Relaxed surfaces of RhHg2 (P4/mmm)

Miller indices refer to the conventional cell with roughly a = 4.6 Å, c = 3.0 Å. A slab's termination, or an adsorbate's site, needn't be the most stable one. Unless it was free, the lattice is the bulk crystal's, which may come from another functional.

A (100) slab (4 Hg and 2 Rh atoms), relaxed in RPBE with the first 3 atoms held:
6
Lattice="3.0833 0 0 0 4.7044 0 0 0 21.3965" pbc="T T F"
Hg 1.542 2.352 5.76
Rh 0 0 5.991
Hg 1.542 0 8.272
Rh 0 0 10.641
Hg 1.542 2.352 10.572
Hg 1.542 0 13.01

A (100) slab with O added as an adsorbate (8 Hg, 1 O and 4 Rh atoms), relaxed in RPBE with the first 6 atoms held:
13
Lattice="3.0833 4.7044 0 -3.0833 4.7044 0 0 0 21.3965" pbc="T T F"
Hg -1.542 4.704 5.887
Hg 1.542 4.704 5.887
Rh 0 0 8.272
Hg -1.542 2.352 8.272
Hg 1.542 2.352 8.272
Rh 0 4.704 8.272
Hg -1.542 4.711 10.602
Hg 1.542 4.706 10.63
Hg 1.542 2.523 13.017
Rh -2.949 4.71 13.035
Rh -0.134 4.71 13.035
Hg 1.542 6.899 12.997
O -1.542 4.706 14.349

A (100) slab with OH added as an adsorbate (1 H, 8 Hg, 1 O and 4 Rh atoms), relaxed in RPBE with the first 6 atoms held:
14
Lattice="3.0833 4.7044 0 -3.0833 4.7044 0 0 0 21.3965" pbc="T T F"
Hg -1.542 4.704 5.887
Hg 1.542 4.704 5.887
Rh 0 0 8.272
Hg -1.542 2.352 8.272
Hg 1.542 2.352 8.272
Rh 0 4.704 8.272
Hg -1.542 4.711 10.637
Hg 1.542 4.719 10.586
Hg -1.542 6.939 12.885
Hg -1.542 2.533 12.976
Rh 0.131 4.733 12.951
Rh 2.952 4.733 12.952
O 1.542 4.818 14.57
H 1.542 3.972 15.049

A (100) slab with OH added as an adsorbate (1 H, 8 Hg, 1 O and 4 Rh atoms), relaxed in RPBE with the first 6 atoms held:
14
Lattice="3.0833 4.7044 0 -3.0833 4.7044 0 0 0 21.3965" pbc="T T F"
Hg -1.542 2.352 5.76
Hg 1.542 2.352 5.76
Rh 0 0 5.991
Rh 0 4.704 5.991
Hg -1.542 4.704 8.272
Hg 1.542 4.704 8.272
Hg -1.543 7.039 10.573
Hg 1.543 7.039 10.573
Rh 0 9.39 10.586
Rh 0 4.69 10.678
Hg -1.49 4.657 12.941
Hg 1.49 4.657 12.941
O 0 9.153 14.625
H 0 0.54 15.19

A (100) slab with OH added as an adsorbate (1 H, 8 Hg, 1 O and 4 Rh atoms), relaxed in RPBE with the first 6 atoms held:
14
Lattice="3.0833 4.7044 0 -3.0833 4.7044 0 0 0 21.3965" pbc="T T F"
Hg -1.542 4.704 5.887
Hg 1.542 4.704 5.887
Rh 0 0 8.272
Hg -1.542 2.352 8.272
Hg 1.542 2.352 8.272
Rh 0 4.704 8.272
Hg -1.508 4.697 10.608
Hg 1.508 4.697 10.608
Rh 0 9.386 12.824
Rh 0 4.685 13.033
Hg -1.541 7.033 12.977
Hg 1.541 7.033 12.977
O 0 4.51 15.009
H 0 5.391 15.425
